Relaxed surfaces of USO6 (C2/m)

Miller indices refer to the conventional cell with roughly a = 8.8 Å, b = 10.7 Å, c = 5.1 Å, beta = 108.3°. A slab's termination, or an adsorbate's site, needn't be the most stable one. Unless it was free, the lattice is the bulk crystal's, which may come from another functional.

A (001) slab (36 O, 6 S and 6 U atoms), relaxed in r2SCAN+rVV10:
48
Lattice="6.8584 0 0 -1.2636 6.741 0 0 0 30.6098" pbc="T T F"
O 4.469 5.385 7.659
O 4.784 0.905 9.333
O 0.008 4.869 9.333
U 4.626 5.574 9.39
O 0.711 0.856 9.58
O 4.522 3.253 9.714
O 2.364 5.044 9.714
S 4.53 1.938 10.366
S 1.07 4.809 10.366
O 3.231 1.676 11
O 1.052 3.485 11
O 4.925 5.934 11.137
U 0.982 1.184 11.332
O 5.582 1.898 11.407
O 0.837 5.837 11.407
O 3.4 4.097 12.617
O 1.163 1.401 13.063
O 5.844 3.633 14.255
U 3.586 4.32 14.347
O 2.494 6.413 14.255
O 5.241 6.315 14.519
O 3.521 2.018 14.686
O 1.335 3.832 14.686
S 3.502 0.686 15.305
S 0.029 3.569 15.305
O 2.197 0.423 15.924
O 0.011 2.237 15.924
O 3.885 4.681 16.091
U 5.541 6.676 16.263
O 4.546 0.622 16.355
O -0.226 4.583 16.355
O 2.369 2.854 17.547
O 0.132 0.159 17.993
O 4.808 2.357 19.203
O 1.431 5.16 19.203
U 2.549 3.071 19.278
O 4.202 5.062 19.472
O 2.48 0.77 19.61
O 0.3 2.579 19.61
S 5.86 2.317 20.244
S 1.198 6.187 20.244
O 5.868 1.002 20.896
O -0.096 5.952 20.896
O 2.821 3.399 21.029
U 4.5 5.422 21.22
O 5.606 3.35 21.276
O 2.26 6.128 21.276
O 4.657 5.611 22.951
